Relaxed point defects in GaTaO4 (Pnc2)

Each is one defect in a periodic cell, named by the atoms that it adds and removes. Nearby atoms may have rearranged, and its site needn't be the most stable one. Unless it was free, the lattice is the bulk crystal's, which may come from another functional.

Rh in place of one Ga atom (Ga15O64RhTa16), loosely relaxed in r2SCAN:
96
Lattice="0 9.2737 -5.5755 0 9.2737 5.5755 9.8709 0 -5.5755" pbc="T T T"
O 8.971 8.177 -9.577
Ta 7.372 9.294 -9.182
Ga 9.86 11.616 -8.35
O 8.247 5.911 -8.053
O 6.561 7.999 -8.057
O 8.248 10.551 -8.057
O 8.995 3.387 -6.817
O 5.814 5.887 -6.824
O 4.077 8.018 -6.824
O 9 8.014 -6.815
O 5.814 10.526 -6.823
O 8.991 12.665 -6.814
Ta 7.404 6.952 -6.396
Ta 7.4 11.592 -6.391
Ga 4.945 9.273 -5.593
Rh 0 9.276 -5.462
O 6.555 3.596 -5.267
O 3.315 5.678 -5.266
O 8.248 5.678 -5.267
O 1.694 8.218 -5.266
O 6.564 8.231 -5.269
O 3.322 10.313 -5.264
O 8.248 10.315 -5.27
O 6.556 12.867 -5.268
O 8.242 14.95 -5.267
O 4.06 3.573 -4.036
O 8.997 3.575 -4.027
O 5.811 5.702 -4.037
O 4.083 8.205 -4.022
O 8.997 8.209 -4.032
O 5.814 10.34 -4.038
O 0.902 10.377 -4.005
O 4.062 12.843 -4.036
O 8.994 12.847 -4.03
O 5.81 14.979 -4.037
Ta 2.469 4.636 -3.607
Ta 7.402 4.64 -3.607
Ta 2.498 9.256 -3.607
Ta 7.406 9.272 -3.605
Ta 2.469 13.905 -3.616
Ta 7.405 13.917 -3.616
Ga 4.929 2.332 -2.791
Ga 0.012 6.934 -2.776
Ga 4.942 6.943 -2.792
Ga 4.933 11.59 -2.806
Ga 4.939 16.23 -2.807
O 3.318 1.276 -2.478
O 1.627 3.358 -2.483
O 6.562 3.36 -2.48
O 3.31 5.914 -2.479
O 8.245 5.917 -2.483
O 1.624 7.998 -2.483
O 6.554 7.998 -2.479
O 3.312 10.548 -2.482
O 8.246 10.554 -2.485
O 1.625 12.636 -2.478
O 6.554 12.638 -2.49
O 3.318 15.184 -2.489
O 0.89 1.274 -1.258
O 4.063 3.391 -1.25
O 5.808 5.883 -1.252
O 8.981 8.001 -1.255
O 0.88 5.883 -1.24
O 4.057 8.021 -1.247
O 0.872 10.533 -1.242
O 5.795 10.529 -1.249
O 4.057 12.66 -1.249
O 0.877 15.161 -1.244
Ta 2.471 2.313 -0.818
Ta 2.471 6.956 -0.815
Ta 7.4 6.964 -0.82
Ta 2.467 11.596 -0.82
Ta 7.39 11.609 -0.844
Ta 2.483 16.214 -0.842
Ga 0.001 4.632 -0.006
Ga 4.936 4.638 -0.019
Ga 0.001 9.275 -0.013
Ga 4.927 9.276 -0.019
Ga 0 13.918 -0.008
Ga 4.936 13.911 -0.015
O 1.628 3.598 0.308
O 3.315 5.681 0.308
O 1.622 8.233 0.305
O 6.55 8.234 0.312
O 3.306 10.318 0.306
O 8.175 10.331 0.312
O 1.622 12.87 0.308
O 0.878 5.702 1.544
O 4.057 8.209 1.538
O 0.876 10.34 1.54
O 0.875 14.975 1.546
O 5.786 10.343 1.555
Ta 2.466 9.277 1.969
Ga 0.003 6.956 2.777
Ga 0 11.59 2.777
O 1.627 7.995 3.09

Rh in place of one Ga atom (Ga15O64RhTa16, charge +2, atomic moments summing to 1.9 μB), loosely relaxed in r2SCAN:
96
Lattice="0 9.2737 -5.5755 0 9.2737 5.5755 9.8709 0 -5.5755" pbc="T T T"
O 9.005 8.228 -9.606
Ta 7.327 9.311 -9.152
Ga 9.854 11.622 -8.334
O 8.25 5.923 -8.057
O 6.558 7.996 -8.053
O 8.25 10.552 -8.065
O 5.812 10.529 -6.853
O 9.012 3.358 -6.823
O 5.814 5.888 -6.822
O 4.063 8.022 -6.83
O 9 8.013 -6.827
O 8.978 12.68 -6.821
Ta 7.405 6.947 -6.383
Ta 7.398 11.604 -6.39
Ga 4.945 9.284 -5.621
Ga 9.866 13.923 -5.589
Rh 0 9.276 -5.468
Ga 4.937 13.912 -5.545
O 8.224 1.046 -5.274
O 6.566 3.599 -5.26
O 3.305 5.675 -5.259
O 8.259 5.672 -5.263
O 1.645 8.231 -5.276
O 6.557 8.236 -5.275
O 3.287 10.296 -5.27
O 8.248 10.319 -5.276
O 6.56 12.877 -5.261
O 8.25 14.983 -5.265
O 5.796 10.345 -4.05
O 4.05 3.572 -4.026
O 9.001 3.567 -4.03
O 5.821 5.704 -4.027
O 4.074 8.186 -4.046
O 8.994 8.21 -4.015
O 0.867 10.323 -4.03
O 4.062 12.836 -4.035
O 8.985 12.863 -4.045
O 5.81 14.986 -4.035
Ta 2.451 4.631 -3.602
Ta 7.42 4.645 -3.602
Ta 2.545 9.239 -3.577
Ta 7.391 9.283 -3.624
Ta 2.47 13.897 -3.608
Ta 7.403 13.926 -3.608
Ga 4.931 2.337 -2.807
Ga 0.018 6.927 -2.759
Ga 4.94 6.938 -2.806
Ga 4.934 11.595 -2.803
Ga 9.844 11.604 -2.842
Ga 4.938 16.226 -2.803
O 3.3 1.273 -2.472
O 1.614 3.323 -2.467
O 6.559 3.372 -2.481
O 3.313 5.903 -2.48
O 8.258 5.952 -2.467
O 1.623 7.996 -2.49
O 6.572 8.002 -2.473
O 8.249 10.547 -2.488
O 3.314 10.552 -2.477
O 1.622 12.625 -2.481
O 6.563 12.642 -2.477
O 3.309 15.18 -2.477
O 4.059 8.018 -1.277
O 0.872 10.535 -1.252
O 5.808 10.525 -1.256
O 0.845 1.208 -1.161
O 4.077 3.391 -1.224
O 0.893 5.868 -1.247
O 5.796 5.884 -1.225
O 9.026 8.067 -1.16
O 4.057 12.659 -1.246
O 0.86 15.188 -1.249
Ta 7.378 11.623 -0.854
Ta 2.493 16.199 -0.853
Ta 2.52 2.351 -0.829
Ta 2.474 6.944 -0.814
Ta 7.353 6.927 -0.829
Ta 2.467 11.601 -0.807
Ga 0.005 4.626 -0.013
Ga 0 9.274 -0.02
Ga 4.926 9.264 -0.046
Ga 4.936 13.911 -0.006
O 1.621 3.565 0.31
O 3.311 5.671 0.315
O 1.623 8.229 0.299
O 6.583 8.253 0.306
O 3.315 10.312 0.301
O 1.611 12.876 0.312
O 0.887 5.687 1.529
O 4.076 8.204 1.526
O 5.797 10.362 1.53
O 0.871 14.984 1.543
O 0.879 10.339 1.56
Ta 2.48 9.266 1.951
Ga 0.028 6.943 2.732
O 1.623 8.001 3.087

Rh in place of one Ga atom (Ga15O64RhTa16, charge +4, atomic moments summing to 1.9 μB), loosely relaxed in r2SCAN:
96
Lattice="0 9.2737 -5.5755 0 9.2737 5.5755 9.8709 0 -5.5755" pbc="T T T"
O 9.002 8.232 -9.584
Ta 7.321 9.309 -9.148
Ga 9.848 11.618 -8.328
O 8.252 5.921 -8.047
O 6.556 7.99 -8.04
O 8.248 10.54 -8.046
O 5.802 10.531 -6.864
O 9.052 3.32 -6.832
O 4.053 8.024 -6.84
O 9.01 8.005 -6.816
O 8.981 12.68 -6.835
Ta 7.39 6.933 -6.374
Ta 7.388 11.597 -6.389
Ga 4.935 4.636 -5.569
Ga 4.942 9.287 -5.632
Ga 9.86 13.941 -5.604
Ga 4.936 13.911 -5.516
Rh -0.001 9.274 -5.438
O 6.577 3.603 -5.259
O 3.295 5.673 -5.26
O 8.265 5.663 -5.268
O 6.557 8.238 -5.275
O 3.276 10.295 -5.276
O 8.249 10.32 -5.27
O 6.562 12.88 -5.259
O 8.245 15.001 -5.273
O 8.241 1.073 -5.222
O 1.63 8.202 -5.225
O 4.079 8.193 -4.054
O 5.797 10.353 -4.057
O 8.982 12.878 -4.078
O 4.049 3.564 -4.03
O 9.011 3.571 -4.025
O 5.823 5.712 -4.031
O 8.999 8.2 -4.026
O 0.868 10.316 -4.012
O 4.072 12.834 -4.031
O 5.801 14.988 -4.033
Ta 2.443 4.631 -3.604
Ta 7.426 4.646 -3.6
Ta 2.549 9.242 -3.573
Ta 7.389 9.287 -3.629
Ta 2.473 13.884 -3.607
Ta 7.4 13.939 -3.609
Ga 9.828 11.637 -2.91
Ga 4.943 2.329 -2.833
Ga 0.025 6.925 -2.758
Ga 4.929 6.946 -2.836
Ga 4.943 11.594 -2.802
Ga 4.93 16.226 -2.803
O 3.286 1.27 -2.465
O 1.615 3.31 -2.46
O 6.563 3.373 -2.482
O 3.307 5.901 -2.482
O 8.256 5.968 -2.462
O 1.625 8.006 -2.472
O 6.586 8.005 -2.467
O 8.262 10.539 -2.488
O 3.319 10.557 -2.466
O 1.621 12.627 -2.474
O 6.584 12.645 -2.469
O 3.29 15.177 -2.468
O 0.887 5.871 -1.256
O 4.071 8.018 -1.286
O 5.82 10.524 -1.263
O 0.821 15.226 -1.261
O 4.099 3.407 -1.216
O 5.772 5.868 -1.217
O 0.866 10.542 -1.243
O 4.072 12.663 -1.247
O 5.798 15.157 -1.247
O 0.822 1.13 -1.13
O 9.048 8.145 -1.13
Ta 2.568 2.38 -0.84
Ta 7.302 6.896 -0.84
Ta 2.486 6.955 -0.813
Ta 2.472 11.607 -0.8
Ta 7.392 11.617 -0.844
Ta 2.479 16.205 -0.844
Ga 4.931 9.264 -0.057
Ga 0.011 4.605 -0.027
Ga 0.004 9.28 -0.021
O 1.626 3.549 0.304
O 3.309 5.67 0.318
O 1.623 8.229 0.305
O 6.595 8.254 0.299
O 3.316 10.309 0.301
O 1.606 12.884 0.307
O 0.888 5.67 1.497
O 4.076 8.197 1.519
O 5.792 10.356 1.523
O 0.861 14.976 1.547
O 0.874 10.348 1.554
Ta 2.479 9.268 1.947
Ga 0.045 6.911 2.666
O 1.611 8.008 3.086

Rh in place of one Ga atom (Ga15O64RhTa16, charge -2), loosely relaxed in r2SCAN:
96
Lattice="0 9.2737 -5.5755 0 9.2737 5.5755 9.8709 0 -5.5755" pbc="T T T"
Rh 9.861 9.267 -10.886
O 9.039 8.055 -9.466
Ta 7.556 9.308 -9.305
Ga 9.808 11.708 -8.295
O 6.634 8.018 -8.084
O 8.257 5.874 -8.034
O 8.235 10.546 -8.018
O 8.989 3.445 -6.83
O 4.117 8.017 -6.84
O 9.032 8.003 -6.755
O 5.771 10.533 -6.752
O 8.974 12.67 -6.779
Ta 7.397 7.005 -6.438
Ta 7.366 11.562 -6.387
Ga 9.839 4.662 -5.554
Ga 4.902 9.236 -5.528
Ga 9.868 9.276 -5.547
O 6.533 3.685 -5.295
O 8.223 5.723 -5.266
O 3.27 10.306 -5.276
O 8.248 10.318 -5.252
O 6.55 12.879 -5.289
O 8.262 14.93 -5.264
O 7.92 1.349 -5.156
O 1.957 7.959 -5.171
O 6.574 8.24 -5.249
O 4.034 12.816 -4.08
O 5.838 15.019 -4.086
O 4.091 3.532 -4.031
O 8.977 3.65 -3.998
O 5.773 5.749 -4.032
O 9.001 8.228 -3.976
O 5.827 10.368 -4.04
O 8.983 12.827 -4.018
O 4.128 8.305 -3.933
O 0.823 10.485 -3.895
Ta 2.318 9.247 -3.72
Ta 2.527 4.612 -3.619
Ta 7.339 4.668 -3.624
Ta 7.399 9.283 -3.594
Ta 2.464 13.903 -3.632
Ta 7.402 13.926 -3.632
Ga 4.94 2.268 -2.789
Ga 9.863 6.949 -2.751
Ga 4.926 7.01 -2.791
Ga 4.864 11.544 -2.828
Ga 5.006 16.287 -2.827
Ga 0.059 6.84 -2.716
O 6.461 12.678 -2.557
O 3.404 15.154 -2.557
O 3.288 1.259 -2.454
O 6.562 3.346 -2.49
O 1.636 3.354 -2.49
O 3.306 5.934 -2.487
O 8.225 5.923 -2.487
O 6.575 8.017 -2.454
O 3.237 10.535 -2.509
O 8.238 10.566 -2.468
O 1.61 12.674 -2.463
O 1.633 8.003 -2.445
O 4.055 3.399 -1.278
O 5.807 5.878 -1.277
O 5.753 10.538 -1.262
O 4.046 12.649 -1.275
O 0.877 15.111 -1.254
O 5.818 15.18 -1.275
O 0.861 1.312 -1.184
O 0.896 5.881 -1.205
O 4.094 8.021 -1.176
O 8.997 7.963 -1.187
O 0.837 10.546 -1.184
Ta 2.467 11.552 -0.86
Ta 7.335 11.684 -0.923
Ta 2.532 16.147 -0.923
Ta 2.443 2.331 -0.821
Ta 7.415 6.943 -0.819
Ta 2.503 6.991 -0.81
Ga 4.931 13.915 -0.073
Ga 4.932 4.636 -0.044
Ga 4.964 9.321 0.05
Ga 0.027 13.894 0.021
O 1.606 3.623 0.313
O 3.317 5.674 0.289
O 1.617 8.235 0.321
O 6.597 8.255 0.294
O 3.291 10.314 0.326
O 1.641 12.831 0.309
O 3.329 14.872 0.283
O 4.038 8.187 1.534
O 0.884 5.729 1.558
O 5.738 10.249 1.643
O 0.864 10.326 1.597
O 0.893 14.907 1.576
Ta 2.465 9.269 1.979
Ga -0.001 11.602 2.821
O 1.627 7.987 3.105

Rh in place of one Ga atom (Ga15O64RhTa16, charge -4), loosely relaxed in r2SCAN:
96
Lattice="0 9.2737 -5.5755 0 9.2737 5.5755 9.8709 0 -5.5755" pbc="T T T"
Ta 7.586 9.259 -9.441
O 9 8.045 -9.288
Ga 9.791 11.631 -8.377
O 6.589 7.998 -8.053
O 8.247 5.824 -8.019
O 8.246 10.488 -7.959
O 9.018 3.409 -6.84
O 4.053 8.019 -6.807
O 5.764 10.517 -6.762
O 9 12.647 -6.796
O 9.037 7.968 -6.686
Ta 7.379 7.013 -6.489
Ta 7.391 11.53 -6.461
Ga 9.842 4.64 -5.583
Ga 9.864 9.281 -5.568
Ga 9.866 13.909 -5.593
Ga 4.901 9.237 -5.524
O 6.571 3.603 -5.288
O 8.217 5.706 -5.295
O 3.281 10.302 -5.282
O 8.242 10.309 -5.275
O 6.578 12.865 -5.309
O 8.242 14.984 -5.273
O 1.71 8.137 -5.21
O 6.567 8.234 -5.247
O 8.276 1.664 -4.785
O 4.101 3.558 -4.062
O 4.065 12.809 -4.053
O 9.024 12.885 -4.058
O 5.776 5.738 -4.037
O 4.107 8.24 -3.96
O 9.01 8.228 -3.995
O 5.795 10.343 -4.03
O 5.784 14.936 -4.013
O 9.077 3.768 -3.934
O 0.922 10.445 -3.884
Ta 2.542 4.655 -3.661
Ta 7.357 4.655 -3.67
Ta 2.334 9.264 -3.687
Ta 7.405 9.288 -3.641
Ta 2.515 13.882 -3.623
Ta 7.378 13.904 -3.64
Ga 4.963 2.276 -2.823
Ga 4.955 6.984 -2.763
Ga 4.92 11.552 -2.781
Ga 4.971 16.277 -2.815
Ga 0.057 6.83 -2.715
O 8.229 10.684 -2.677
O 3.323 1.281 -2.491
O 6.57 3.34 -2.51
O 1.673 3.418 -2.526
O 3.315 5.924 -2.48
O 8.196 5.907 -2.507
O 3.293 10.52 -2.489
O 6.536 12.635 -2.507
O 1.624 12.651 -2.488
O 3.348 15.178 -2.526
O 1.651 7.983 -2.431
O 6.581 8.048 -2.446
O 9.173 7.765 -1.367
O 4.076 3.385 -1.283
O 5.819 5.929 -1.267
O 4.056 12.652 -1.276
O 0.922 15.06 -1.291
O 0.898 5.862 -1.231
O 4.059 8.027 -1.18
O 0.858 10.528 -1.201
O 5.771 10.511 -1.226
O 5.785 15.168 -1.245
Ta 7.454 11.495 -0.875
Ta 2.459 11.557 -0.872
Ta 2.442 2.308 -0.846
Ta 2.493 6.979 -0.794
Ta 7.483 7.089 -0.816
Ta 2.438 16.229 -0.843
Rh 8.877 9.465 -0.415
Ga 4.98 4.652 -0.094
Ga 4.972 13.883 -0.069
Ga 4.931 9.286 0.076
O 1.627 3.601 0.293
O 3.343 5.656 0.278
O 1.615 8.24 0.324
O 3.281 10.322 0.323
O 1.652 12.851 0.282
O 3.339 14.938 0.262
O 6.37 8.063 0.464
O 0.944 5.736 1.472
O 0.858 10.36 1.529
O 0.913 14.952 1.528
O 3.979 8.197 1.569
O 5.77 10.289 1.572
Ta 2.427 9.292 1.993
Ga 0.01 6.846 2.691
Ga 0.029 11.678 2.751
O 1.634 7.965 3.079
O 0.908 10.616 4.214

Rh in place of one Ga atom (Ga15O64RhTa16, charge -3, atomic moments summing to 1.1 μB), loosely relaxed in r2SCAN:
96
Lattice="0 9.2737 -5.5755 0 9.2737 5.5755 9.8709 0 -5.5755" pbc="T T T"
Rh 9.864 9.275 -10.842
O 8.972 7.947 -9.401
Ta 7.599 9.279 -9.31
Ga 9.812 11.744 -8.269
O 6.62 8.017 -8.064
O 8.245 5.834 -8
O 8.252 10.54 -8.019
O 9.015 3.437 -6.823
O 4.095 8.033 -6.846
O 5.774 10.518 -6.752
O 8.977 12.67 -6.772
O 9.022 8.004 -6.728
Ta 7.386 7.009 -6.439
Ta 7.362 11.546 -6.401
Ga 9.841 4.662 -5.552
Ga 4.887 9.228 -5.514
O 6.537 3.662 -5.315
O 8.218 5.716 -5.27
O 3.274 10.316 -5.271
O 6.549 12.866 -5.295
O 8.25 14.917 -5.272
O 7.974 1.286 -5.187
O 1.895 8.011 -5.193
O 6.564 8.237 -5.24
O 8.244 10.318 -5.25
O 4.04 12.82 -4.08
O 5.83 15.013 -4.081
O 4.102 3.542 -4.047
O 8.978 3.641 -4.008
O 5.767 5.745 -4.046
O 9.001 8.224 -3.991
O 5.829 10.362 -4.035
O 8.994 12.832 -4.018
O 4.107 8.297 -3.949
O 0.897 10.608 -3.831
Ta 2.541 4.632 -3.65
Ta 7.329 4.654 -3.652
Ta 2.273 9.281 -3.73
Ta 7.401 9.276 -3.592
Ta 2.469 13.908 -3.637
Ta 7.401 13.926 -3.638
Ga 4.954 2.266 -2.812
Ga 9.842 6.934 -2.764
Ga 4.916 7.017 -2.812
Ga 4.871 11.538 -2.821
Ga 4.999 16.292 -2.821
Ga 0.058 6.813 -2.691
O 6.475 12.663 -2.558
O 3.392 15.172 -2.557
O 3.313 1.277 -2.466
O 6.572 3.333 -2.498
O 1.662 3.405 -2.503
O 8.208 5.881 -2.502
O 3.298 5.951 -2.496
O 6.556 8.009 -2.466
O 3.25 10.539 -2.487
O 8.261 10.563 -2.482
O 1.62 8.017 -2.444
O 1.626 12.722 -2.428
O 0.921 1.368 -1.28
O 4.084 3.41 -1.297
O 5.783 5.874 -1.297
O 8.946 7.917 -1.276
O 5.775 10.527 -1.271
O 4.067 12.652 -1.273
O 5.799 15.181 -1.272
O 0.893 5.889 -1.196
O 4.097 8.04 -1.176
O 0.848 10.553 -1.158
O 0.855 15.124 -1.249
Ta 2.482 11.551 -0.861
Ta 7.367 11.663 -0.934
Ta 2.504 16.173 -0.932
Ta 2.464 2.348 -0.832
Ta 7.403 6.937 -0.832
Ta 2.51 7.013 -0.823
Ga 4.935 4.641 -0.059
Ga 4.934 13.916 -0.084
Ga -0.001 9.279 0.036
Ga 0.029 13.9 0.022
Ga 4.983 9.334 0.062
O 1.618 3.642 0.304
O 3.32 5.691 0.281
O 1.625 8.241 0.325
O 6.593 8.245 0.303
O 3.304 10.321 0.335
O 1.649 12.845 0.304
O 3.33 14.9 0.262
O 4.038 8.196 1.542
O 0.876 5.729 1.557
O 0.869 10.336 1.581
O 5.761 10.26 1.626
O 0.893 14.92 1.567
Ta 2.469 9.284 1.984
Ga 0.027 11.626 2.809
O 1.609 7.997 3.094

Rh in place of one Ga atom (Ga15O64RhTa16, charge -1, atomic moments summing to 1 μB), loosely relaxed in r2SCAN:
96
Lattice="0 9.2737 -5.5755 0 9.2737 5.5755 9.8709 0 -5.5755" pbc="T T T"
Rh 9.869 9.276 -11.034
O 8.974 8.134 -9.532
Ta 7.424 9.294 -9.206
Ga 9.845 11.643 -8.333
O 6.572 8.009 -8.054
O 8.243 5.902 -8.039
O 8.243 10.549 -8.032
O 8.999 3.412 -6.818
O 5.813 5.895 -6.824
O 4.087 8.02 -6.815
O 9.004 8.014 -6.792
O 5.798 10.534 -6.78
O 8.988 12.662 -6.801
Ta 7.399 6.969 -6.399
Ta 7.387 11.584 -6.38
Ga 9.863 4.642 -5.57
Ga 4.927 9.261 -5.555
Ga 9.868 9.277 -5.571
O 6.545 3.625 -5.27
O 3.321 5.654 -5.27
O 8.24 5.694 -5.261
O 6.567 8.236 -5.254
O 3.303 10.315 -5.262
O 8.248 10.317 -5.256
O 6.552 12.876 -5.27
O 8.244 14.945 -5.262
O 8.055 1.165 -5.195
O 1.81 8.114 -5.195
O 4.069 3.563 -4.03
O 8.991 3.601 -4.013
O 5.797 5.718 -4.029
O 8.997 8.214 -4.017
O 4.115 8.256 -3.962
O 0.89 10.419 -3.962
O 5.825 10.354 -4.028
O 4.053 12.833 -4.045
O 8.987 12.844 -4.025
O 5.813 14.995 -4.045
Ta 2.49 4.639 -3.611
Ta 7.376 4.643 -3.611
Ta 2.443 9.259 -3.631
Ta 7.406 9.276 -3.592
Ta 2.469 13.904 -3.616
Ta 7.397 13.924 -3.615
Ga 4.93 2.314 -2.782
Ga 0.02 6.909 -2.757
Ga 9.864 6.948 -2.783
Ga 4.936 6.966 -2.78
Ga 4.913 11.578 -2.801
Ga 4.952 16.25 -2.801
O 3.312 1.274 -2.467
O 1.634 3.37 -2.486
O 6.561 3.352 -2.475
O 3.305 5.928 -2.475
O 8.232 5.911 -2.484
O 1.623 8.004 -2.457
O 6.556 8.006 -2.466
O 3.294 10.544 -2.48
O 8.245 10.562 -2.475
O 1.622 12.649 -2.465
O 6.519 12.657 -2.507
O 3.347 15.17 -2.507
O 0.897 1.296 -1.266
O 4.061 3.399 -1.257
O 5.806 5.881 -1.256
O 8.971 7.984 -1.262
O 0.878 5.891 -1.226
O 4.068 8.019 -1.203
O 0.861 10.538 -1.219
O 5.779 10.534 -1.241
O 4.052 12.658 -1.249
O 0.867 15.141 -1.244
Ta 7.38 11.628 -0.858
Ta 2.487 16.2 -0.858
Ta 2.46 2.32 -0.819
Ta 2.479 6.971 -0.804
Ta 7.405 6.962 -0.818
Ta 2.466 11.585 -0.824
Ga 4.933 4.639 -0.023
Ga 4.939 9.294 0.021
Ga 0.003 13.911 0.006
Ga 4.933 13.913 -0.027
O 1.621 3.609 0.312
O 3.313 5.678 0.307
O 1.616 8.236 0.319
O 6.561 8.238 0.314
O 3.298 10.318 0.321
O 1.626 12.86 0.313
O 4.04 8.201 1.549
O 0.878 5.711 1.55
O 0.869 10.341 1.556
O 5.751 10.298 1.613
O 0.876 14.953 1.561
Ta 2.459 9.28 1.983
Ga 0.002 11.606 2.792
O 1.622 7.991 3.1

Rh in place of one Ga atom (Ga15O64RhTa16, charge +1, atomic moments summing to 1 μB), loosely relaxed in r2SCAN:
96
Lattice="0 9.2737 -5.5755 0 9.2737 5.5755 9.8709 0 -5.5755" pbc="T T T"
O 8.999 8.217 -9.605
Ta 7.338 9.315 -9.171
Ga 9.854 11.616 -8.344
O 8.251 5.924 -8.06
O 6.563 7.999 -8.06
O 8.246 10.551 -8.06
O 8.998 3.38 -6.821
O 5.818 5.887 -6.824
O 4.076 8.018 -6.827
O 9.002 8.016 -6.826
O 5.814 10.53 -6.839
O 8.985 12.672 -6.817
Ta 7.407 6.951 -6.392
Ta 7.399 11.6 -6.388
Ga 4.949 9.279 -5.611
Ga 4.936 13.911 -5.568
Ga 9.87 13.92 -5.585
Rh -0.001 9.275 -5.47
O 6.56 3.599 -5.261
O 3.312 5.675 -5.261
O 8.254 5.678 -5.265
O 1.686 8.22 -5.266
O 6.563 8.234 -5.274
O 3.312 10.31 -5.263
O 8.249 10.317 -5.273
O 6.56 12.877 -5.265
O 8.251 14.976 -5.264
O 4.055 3.573 -4.03
O 8.999 3.573 -4.027
O 5.816 5.703 -4.03
O 4.087 8.193 -4.03
O 8.996 8.211 -4.021
O 0.872 10.333 -4.029
O 5.806 10.343 -4.046
O 4.062 12.841 -4.036
O 8.988 12.855 -4.038
O 5.811 14.982 -4.037
Ta 2.46 4.631 -3.603
Ta 7.412 4.645 -3.603
Ta 2.533 9.235 -3.596
Ta 7.399 9.277 -3.615
Ta 2.47 13.902 -3.609
Ta 7.403 13.92 -3.608
Ga 4.926 2.34 -2.793
Ga 0.018 6.933 -2.769
Ga 4.946 6.935 -2.793
Ga 4.933 11.593 -2.806
Ga 9.856 11.597 -2.812
Ga 4.94 16.229 -2.806
O 3.308 1.273 -2.474
O 1.62 3.338 -2.473
O 6.56 3.368 -2.478
O 3.312 5.906 -2.478
O 8.252 5.937 -2.473
O 1.627 7.997 -2.486
O 6.564 8.002 -2.474
O 3.31 10.549 -2.485
O 8.241 10.554 -2.487
O 1.621 12.624 -2.485
O 6.554 12.642 -2.483
O 3.318 15.18 -2.482
O 4.057 8.017 -1.263
O 0.87 10.532 -1.251
O 5.797 10.529 -1.252
O 0.86 1.232 -1.216
O 4.065 3.388 -1.235
O 0.886 5.876 -1.243
O 5.807 5.887 -1.236
O 9.011 8.043 -1.216
O 4.053 12.661 -1.248
O 0.875 15.167 -1.247
Ta 2.493 2.326 -0.821
Ta 2.472 6.948 -0.812
Ta 7.379 6.951 -0.821
Ta 2.465 11.598 -0.817
Ta 7.384 11.616 -0.847
Ta 2.488 16.207 -0.845
Ga 0.002 4.629 -0.009
Ga 0 9.274 -0.016
Ga 4.923 9.269 -0.036
Ga 4.936 13.911 -0.012
O 1.62 3.572 0.311
O 3.311 5.672 0.312
O 1.622 8.231 0.301
O 6.558 8.239 0.312
O 3.308 10.314 0.301
O 8.183 10.33 0.311
O 1.617 12.87 0.31
O 0.884 5.694 1.536
O 4.066 8.206 1.53
O 5.784 10.356 1.545
O 0.873 14.977 1.547
O 0.876 10.339 1.553
Ta 2.473 9.272 1.959
Ga 0.017 6.951 2.763
O 1.631 7.994 3.088

Rh in place of one Ga atom (Ga15O64RhTa16, charge +3, atomic moments summing to 2.8 μB), loosely relaxed in r2SCAN:
96
Lattice="0 9.2737 -5.5755 0 9.2737 5.5755 9.8709 0 -5.5755" pbc="T T T"
Rh 9.869 9.277 -11.023
O 9.009 8.232 -9.597
Ta 7.318 9.305 -9.138
Ga 9.849 11.627 -8.32
O 8.251 5.92 -8.052
O 8.248 10.549 -8.06
O 6.552 7.992 -8.046
O 5.804 10.533 -6.863
O 9.041 3.322 -6.822
O 5.808 5.889 -6.82
O 4.05 8.029 -6.83
O 8.997 8.009 -6.826
O 8.97 12.689 -6.825
Ta 7.401 6.944 -6.377
Ta 7.394 11.608 -6.391
Ga 4.935 4.637 -5.576
Ga 4.943 9.292 -5.627
Ga 9.862 13.931 -5.595
Ga 4.936 13.91 -5.521
O 6.573 3.6 -5.258
O 3.298 5.675 -5.259
O 8.265 5.665 -5.266
O 6.55 8.24 -5.276
O 3.267 10.29 -5.281
O 8.248 10.323 -5.277
O 6.561 12.882 -5.259
O 8.252 15.001 -5.271
O 8.253 1.061 -5.243
O 1.616 8.219 -5.246
O 4.068 8.188 -4.058
O 5.79 10.351 -4.051
O 8.978 12.874 -4.059
O 4.044 3.57 -4.026
O 9.006 3.567 -4.028
O 5.827 5.707 -4.025
O 8.993 8.21 -4.017
O 0.865 10.321 -4.024
O 4.065 12.831 -4.033
O 5.809 14.99 -4.034
Ta 2.441 4.631 -3.601
Ta 7.43 4.645 -3.602
Ta 2.553 9.245 -3.563
Ta 7.387 9.288 -3.638
Ta 2.474 13.889 -3.606
Ta 7.4 13.933 -3.606
Ga 9.831 11.614 -2.89
Ga 4.937 2.333 -2.826
Ga 4.933 6.943 -2.827
Ga 4.939 11.599 -2.797
Ga 4.932 16.221 -2.798
Ga 0.023 6.923 -2.744
O 3.286 1.27 -2.469
O 1.61 3.305 -2.464
O 6.557 3.374 -2.485
O 3.315 5.9 -2.485
O 8.263 5.97 -2.463
O 1.625 8 -2.486
O 6.586 8.003 -2.469
O 8.253 10.538 -2.483
O 3.32 10.555 -2.47
O 1.621 12.628 -2.477
O 6.579 12.643 -2.465
O 3.293 15.179 -2.465
O 0.902 5.859 -1.251
O 4.069 8.013 -1.286
O 0.875 10.538 -1.252
O 5.82 10.519 -1.255
O 4.091 3.401 -1.219
O 5.78 5.873 -1.218
O 4.063 12.658 -1.245
O 0.83 15.226 -1.249
O 0.812 1.159 -1.146
O 9.058 8.123 -1.139
Ta 2.556 2.381 -0.84
Ta 2.479 6.939 -0.815
Ta 7.313 6.894 -0.841
Ta 2.47 11.603 -0.801
Ta 7.374 11.619 -0.848
Ta 2.496 16.204 -0.848
Ga 4.93 9.255 -0.051
Ga 0.01 4.618 -0.02
Ga 0.001 9.274 -0.028
O 1.62 3.548 0.305
O 3.31 5.666 0.318
O 1.622 8.224 0.297
O 6.606 8.258 0.295
O 3.321 10.308 0.3
O 1.606 12.884 0.308
O 0.895 5.674 1.513
O 4.082 8.198 1.525
O 5.802 10.36 1.519
O 0.866 14.984 1.545
O 0.881 10.339 1.556
Ta 2.485 9.26 1.937
Ga 0.043 6.929 2.681
O 1.617 8.01 3.092
